Relaxed crystal structures

MnGaN2 (I-42d), relaxed in r2SCAN:
{"group": "I-42d", "cell": {"a": 4.545, "c": 8.901}, "sites": [["Mn", "4a", 0, 0, 0], ["Ga", "4b", 0, 0, 0.5], ["N", "8d", 0.2523, 0.25, 0.125]]}

MnCo2Rh (F-43m), relaxed in r2SCAN:
{"group": "F-43m", "cell": {"a": 5.872}, "sites": [["Mn", "4a", 0, 0, 0], ["Co", "4b", 0.5, 0.5, 0.5], ["Co", "4c", 0.25, 0.25, 0.25], ["Rh", "4d", 0.75, 0.75, 0.75]]}
